Relaxed structures: Pd(001) on In2O3(0001) (corundum structure)

The metal film is strained to fit the substrate, and the learned potential PET-MAD placed it. DFT then relaxed the substrate's upper half and the film's two nearest planes, with the rest of the film rigid.

The interface (32 In, 48 O and 56 Pd atoms), relaxed in r2SCAN+rVV10:
136
Lattice="5.4973 0 0 0 19.0431 0 0 0 26.8499" pbc="T T F"
In 2.747 1.589 5.5
In 5.496 6.35 5.5
In 2.747 11.11 5.5
In 5.496 15.871 5.5
O 0.769 1.693 5.641
O 3.828 3.248 5.644
O 0.897 4.583 5.643
O 3.518 6.454 5.641
O 1.079 8.009 5.644
O 3.646 9.344 5.643
O 0.769 11.215 5.641
O 3.828 12.77 5.644
O 0.897 14.105 5.643
O 3.518 15.975 5.641
O 1.079 17.53 5.644
O 3.646 18.866 5.643
In 0 0.001 6.588
In 2.748 4.762 6.588
In 0 9.523 6.588
In 2.748 14.283 6.588
In 0 3.174 7.047
In 2.749 7.935 7.047
In 0 12.696 7.047
In 2.748 17.457 7.047
O 1.664 0.003 8.082
O 4.664 1.441 8.082
O 1.918 3.316 8.079
O 4.413 4.763 8.082
O 1.915 6.201 8.082
O 4.667 8.077 8.079
O 1.664 9.524 8.082
O 4.664 10.962 8.082
O 1.918 12.838 8.079
O 4.413 14.285 8.082
O 1.915 15.723 8.082
O 4.667 17.598 8.079
In 2.749 1.587 8.978
In 0 6.348 8.978
In 2.749 11.108 8.978
In 0 15.869 8.978
In 0.002 0.014 9.632
In 2.756 4.753 9.63
In 5.493 9.509 9.626
In 2.74 14.284 9.621
O 3.584 0.132 10.518
O 1.105 1.601 10.516
O 3.593 3.017 10.512
O 0.838 4.905 10.514
O 3.83 6.355 10.512
O 0.849 7.786 10.521
O 3.572 9.677 10.534
O 1.048 11.116 10.542
O 3.81 15.869 10.544
O 0.81 17.294 10.521
O 3.556 12.554 10.551
O 0.837 14.417 10.575
In 0.021 3.164 11.532
In 2.745 7.912 11.547
In 2.73 17.478 11.526
In 5.464 12.694 11.562
In 2.766 1.614 12.015
In 0.009 6.337 11.989
In 2.712 11.084 11.996
In 5.468 15.882 12.007
O 4.629 1.748 12.912
O 4.757 4.633 12.897
O 4.409 7.852 12.9
O 1.951 9.392 12.949
O 1.971 18.95 12.887
O 1.691 3.135 12.993
O 1.83 6.518 13
O 4.53 11.327 13.012
O 1.617 12.554 13.012
O 4.68 14.19 12.959
O 1.799 16.119 12.999
O 4.38 17.359 13.01
In 2.668 14.29 13.343
In 5.459 9.531 13.386
In 2.836 4.789 13.5
In 0.024 19.029 13.456
Pd 1.498 17.041 15.248
Pd 1.462 3.414 15.336
Pd 1.5 6.301 15.337
Pd 4.253 11.643 15.273
Pd 1.5 11.728 15.273
Pd 4.222 17.064 15.263
Pd 4.274 3.445 15.428
Pd 4.286 6.232 15.445
Pd 1.664 8.987 15.402
Pd 4.434 14.35 15.387
Pd 1.581 0.75 15.516
Pd 4.266 0.77 15.596
Pd 4.329 8.916 15.622
Pd 1.595 14.381 15.672
Pd 0.195 2.132 17.436
Pd 2.914 2.16 17.436
Pd 0.191 4.847 17.361
Pd 2.903 4.849 17.356
Pd 0.228 7.562 17.424
Pd 2.92 7.551 17.43
Pd 0.231 10.319 17.38
Pd 2.94 10.339 17.401
Pd 0.176 12.972 17.419
Pd 2.987 12.985 17.399
Pd 0.172 15.763 17.408
Pd 2.987 15.755 17.401
Pd 0.191 18.405 17.384
Pd 2.923 18.397 17.406
Pd 1.57 0.766 19.356
Pd 4.318 0.766 19.356
Pd 1.57 3.487 19.356
Pd 4.318 3.487 19.356
Pd 1.57 6.207 19.356
Pd 4.318 6.207 19.356
Pd 1.57 8.928 19.356
Pd 4.318 8.928 19.356
Pd 1.57 11.648 19.356
Pd 4.318 11.648 19.356
Pd 1.57 14.368 19.356
Pd 4.318 14.368 19.356
Pd 1.57 17.089 19.356
Pd 4.318 17.089 19.356
Pd 0.196 2.126 21.302
Pd 2.944 2.126 21.302
Pd 0.196 4.847 21.302
Pd 2.944 4.847 21.302
Pd 0.195 7.567 21.302
Pd 2.944 7.567 21.302
Pd 0.196 10.288 21.302
Pd 2.944 10.288 21.302
Pd 0.196 13.008 21.302
Pd 2.944 13.008 21.302
Pd 0.196 15.729 21.302
Pd 2.944 15.729 21.302
Pd 0.196 18.449 21.302
Pd 2.944 18.449 21.302

The strained film alone (56 Pd atoms), relaxed in r2SCAN+rVV10:
56
Lattice="5.4973 0 0 0 19.0431 0 0 0 26.8499" pbc="T T F"
Pd 1.512 11.648 15.448
Pd 4.26 11.652 15.449
Pd 1.568 0.765 15.459
Pd 4.317 0.764 15.458
Pd 1.582 3.488 15.46
Pd 4.33 3.486 15.46
Pd 1.579 6.2 15.461
Pd 4.327 6.212 15.46
Pd 1.563 8.924 15.462
Pd 4.312 8.934 15.458
Pd 1.57 14.365 15.456
Pd 4.319 14.369 15.456
Pd 1.552 17.083 15.452
Pd 4.3 17.088 15.454
Pd 0.197 2.126 17.404
Pd 2.946 2.127 17.404
Pd 0.199 4.847 17.406
Pd 2.949 4.847 17.403
Pd 0.196 7.569 17.402
Pd 2.946 7.566 17.405
Pd 0.189 10.289 17.406
Pd 2.937 10.287 17.407
Pd 0.191 13.01 17.406
Pd 2.94 13.008 17.405
Pd 0.195 15.727 17.405
Pd 2.944 15.726 17.404
Pd 0.195 18.449 17.405
Pd 2.944 18.448 17.406
Pd 1.57 0.766 19.356
Pd 4.318 0.766 19.356
Pd 1.57 3.487 19.356
Pd 4.318 3.487 19.356
Pd 1.57 6.207 19.356
Pd 4.318 6.207 19.356
Pd 1.57 8.928 19.356
Pd 4.318 8.928 19.356
Pd 1.57 11.648 19.356
Pd 4.318 11.648 19.356
Pd 1.57 14.368 19.356
Pd 4.318 14.368 19.356
Pd 1.57 17.089 19.356
Pd 4.318 17.089 19.356
Pd 0.196 2.126 21.302
Pd 2.944 2.126 21.302
Pd 0.196 4.847 21.302
Pd 2.944 4.847 21.302
Pd 0.195 7.567 21.302
Pd 2.944 7.567 21.302
Pd 0.196 10.288 21.302
Pd 2.944 10.288 21.302
Pd 0.196 13.008 21.302
Pd 2.944 13.008 21.302
Pd 0.196 15.729 21.302
Pd 2.944 15.729 21.302
Pd 0.196 18.449 21.302
Pd 2.944 18.449 21.302

The substrate's slab alone (32 In and 48 O atoms), relaxed in r2SCAN+rVV10:
80
Lattice="5.4973 0 0 0 19.0431 0 0 0 26.8499" pbc="T T F"
In 2.747 1.589 5.5
In 5.496 6.35 5.5
In 2.747 11.11 5.5
In 5.496 15.871 5.5
O 0.769 1.693 5.641
O 3.828 3.248 5.644
O 0.897 4.583 5.643
O 3.518 6.454 5.641
O 1.079 8.009 5.644
O 3.646 9.344 5.643
O 0.769 11.215 5.641
O 3.828 12.77 5.644
O 0.897 14.105 5.643
O 3.518 15.975 5.641
O 1.079 17.53 5.644
O 3.646 18.866 5.643
In 0 0.001 6.588
In 2.748 4.762 6.588
In 0 9.523 6.588
In 2.748 14.283 6.588
In 0 3.174 7.047
In 2.749 7.935 7.047
In 0 12.696 7.047
In 2.748 17.457 7.047
O 1.664 0.003 8.082
O 4.664 1.441 8.082
O 1.918 3.316 8.079
O 4.413 4.763 8.082
O 1.915 6.201 8.082
O 4.667 8.077 8.079
O 1.664 9.524 8.082
O 4.664 10.962 8.082
O 1.918 12.838 8.079
O 4.413 14.285 8.082
O 1.915 15.723 8.082
O 4.667 17.598 8.079
In 2.749 1.587 8.978
In 0 6.348 8.978
In 2.749 11.108 8.978
In 0 15.869 8.978
In 5.497 -0.001 9.599
In 2.748 4.76 9.599
In 5.497 9.521 9.599
In 2.748 14.281 9.599
O 3.593 0.143 10.532
O 1.077 1.575 10.532
O 3.573 3.038 10.533
O 0.844 4.904 10.532
O 3.825 6.336 10.532
O 0.824 7.799 10.533
O 3.593 9.665 10.532
O 1.077 11.097 10.532
O 3.573 12.56 10.533
O 0.844 14.425 10.533
O 3.825 15.857 10.532
O 0.824 17.321 10.533
In 5.496 3.172 11.558
In 2.747 7.932 11.558
In 5.496 12.693 11.558
In 2.747 17.454 11.558
In 2.747 1.584 12.024
In 5.495 6.345 12.024
In 2.747 11.106 12.024
In 5.495 15.867 12.024
O 4.599 1.765 12.953
O 1.664 3.098 12.954
O 4.726 4.651 12.953
O 1.85 6.526 12.953
O 4.412 7.858 12.954
O 1.977 9.412 12.953
O 4.599 11.287 12.953
O 1.664 12.619 12.954
O 4.726 14.172 12.953
O 1.85 16.047 12.953
O 4.412 17.38 12.954
O 1.977 18.933 12.953
In 2.746 4.758 13.069
In 5.495 9.519 13.069
In 2.747 14.279 13.069
In 5.495 19.04 13.069

The strained film alone (56 Pd atoms), relaxed in r2SCAN+rVV10:
56
Lattice="5.4973 0 0 0 19.0431 0 0 0 26.8499" pbc="T T F"
Pd 0.62 0.788 15.35
Pd 3.369 0.788 15.35
Pd 0.62 3.508 15.35
Pd 3.369 3.508 15.35
Pd 0.62 6.229 15.35
Pd 3.369 6.229 15.35
Pd 0.62 8.949 15.35
Pd 3.369 8.949 15.35
Pd 0.62 11.67 15.35
Pd 3.369 11.67 15.35
Pd 0.62 14.39 15.35
Pd 3.369 14.39 15.35
Pd 0.62 17.111 15.35
Pd 3.369 17.111 15.35
Pd 1.995 2.149 17.295
Pd 4.744 2.149 17.295
Pd 1.995 4.869 17.295
Pd 4.744 4.869 17.295
Pd 1.995 7.59 17.295
Pd 4.744 7.59 17.295
Pd 1.995 10.31 17.295
Pd 4.744 10.31 17.295
Pd 1.995 13.03 17.295
Pd 4.744 13.03 17.295
Pd 1.995 15.751 17.295
Pd 4.744 15.751 17.295
Pd 1.995 18.471 17.295
Pd 4.744 18.471 17.295
Pd 0.622 0.79 19.245
Pd 3.371 0.79 19.245
Pd 0.622 3.51 19.245
Pd 3.371 3.51 19.245
Pd 0.622 6.23 19.245
Pd 3.371 6.23 19.245
Pd 0.622 8.951 19.245
Pd 3.371 8.951 19.245
Pd 0.622 11.671 19.245
Pd 3.371 11.671 19.245
Pd 0.622 14.392 19.245
Pd 3.371 14.392 19.245
Pd 0.622 17.112 19.245
Pd 3.371 17.112 19.245
Pd 1.996 2.15 21.191
Pd 4.745 2.15 21.191
Pd 1.996 4.87 21.191
Pd 4.745 4.87 21.191
Pd 1.996 7.591 21.191
Pd 4.745 7.591 21.191
Pd 1.997 10.311 21.191
Pd 4.745 10.311 21.191
Pd 1.996 13.032 21.191
Pd 4.745 13.032 21.191
Pd 1.996 15.752 21.191
Pd 4.745 15.752 21.191
Pd 1.996 18.472 21.191
Pd 4.745 18.472 21.191
